Relaxed surfaces of BeO (P63mc)

Miller indices refer to the conventional cell with roughly a = 2.7 Å, c = 4.4 Å. A slab's termination, or an adsorbate's site, needn't be the most stable one. Unless it was free, the lattice is the bulk crystal's, which may come from another functional.

A (10-10) slab (14 Be and 14 O atoms), relaxed in r2SCAN:
28
Lattice="2.6905 0 0 0 4.3697 0 0 0 28.1771" pbc="T T F"
O 1.345 1.619 6.75
Be 1.345 0.138 6.968
Be 0 2.168 7.375
O 0 3.83 7.446
Be 0 0.008 9.08
O 0 1.639 9.05
Be 1.345 2.166 9.801
O 1.345 3.827 9.811
O 1.345 1.642 11.373
Be 1.345 4.365 11.376
Be 0 2.175 12.144
O 0 3.828 12.145
O 0 1.643 13.701
Be 0 4.362 13.701
Be 1.345 2.177 14.476
O 1.345 3.828 14.476
O 1.345 1.643 16.032
Be 1.345 4.36 16.033
Be 0 2.18 16.801
O 0 3.827 16.804
O 0 1.643 18.366
Be 0 4.351 18.376
Be 1.345 2.193 19.098
O 1.345 3.824 19.127
O 1.345 1.645 20.731
Be 1.345 4.353 20.802
Be 0 2.323 21.21
O 0 3.804 21.428

A (11-20) slab (16 Be and 16 O atoms), relaxed in r2SCAN:
32
Lattice="4.3697 0 0 0 4.6601 0 0 0 22.8369" pbc="T T F"
O 3.791 1.58 6.74
O 1.606 3.08 6.74
Be 2.289 1.72 6.915
Be 0.104 2.94 6.915
O 1.641 0.779 8.033
Be 4.358 0.762 7.998
Be 2.173 3.898 7.998
O 3.826 3.881 8.033
O 3.829 1.548 9.399
Be 2.177 1.556 9.415
O 1.644 3.112 9.399
Be 4.362 3.105 9.415
O 1.642 0.777 10.746
Be 4.361 0.777 10.74
Be 2.176 3.883 10.74
O 3.826 3.883 10.746
Be 2.176 1.553 12.097
O 3.826 1.553 12.091
O 1.642 3.107 12.091
Be 4.361 3.107 12.097
O 1.644 0.782 13.438
Be 4.362 0.774 13.422
Be 2.177 3.886 13.422
O 3.829 3.878 13.438
Be 2.173 1.568 14.839
O 3.826 1.551 14.804
O 1.641 3.109 14.804
Be 4.358 3.092 14.839
Be 0.104 0.61 15.921
Be 2.289 4.05 15.921
O 1.606 0.75 16.097
O 3.791 3.91 16.097

A (21-30) slab (24 Be and 24 O atoms), relaxed in r2SCAN:
48
Lattice="4.3697 0 0 0 7.1185 0 0 0 23.4011" pbc="T T F"
O 1.609 5.563 6.735
Be 0.113 5.462 6.934
O 3.793 4.099 7.039
Be 2.289 4.269 7.185
O 1.609 1.012 7.625
Be 0.121 0.93 7.834
O 3.825 6.624 7.827
Be 2.165 6.661 7.764
Be 4.362 3.53 8.422
O 1.642 3.55 8.457
Be 2.173 2.015 8.709
O 3.825 2.017 8.753
O 1.639 6.092 9.352
Be 4.368 6.077 9.381
O 3.826 4.565 9.647
Be 2.172 4.577 9.659
O 1.64 1.531 10.238
Be 4.365 1.532 10.256
Be 2.169 0 10.506
O 3.826 7.118 10.515
O 1.639 4.064 11.118
Be 4.359 4.063 11.114
Be 2.174 2.54 11.404
O 3.824 2.541 11.412
O 1.64 6.611 11.989
Be 4.359 6.613 11.997
Be 2.174 5.089 12.288
O 3.824 5.088 12.283
O 1.641 2.035 12.886
Be 4.354 2.034 12.895
Be 2.18 0.502 13.145
O 3.825 0.503 13.163
Be 4.356 4.575 13.743
O 1.641 4.587 13.754
Be 2.183 3.075 14.021
O 3.824 3.06 14.049
O 1.64 0.016 14.649
Be 4.358 0.019 14.692
O 3.827 5.602 14.944
Be 2.177 5.622 14.979
Be 2.306 1.104 15.567
O 1.64 2.528 15.574
Be 4.35 2.491 15.637
O 3.794 1.022 15.776
Be 0.104 4.883 16.216
O 1.608 5.053 16.363
Be 2.298 3.691 16.467
O 3.794 3.59 16.666
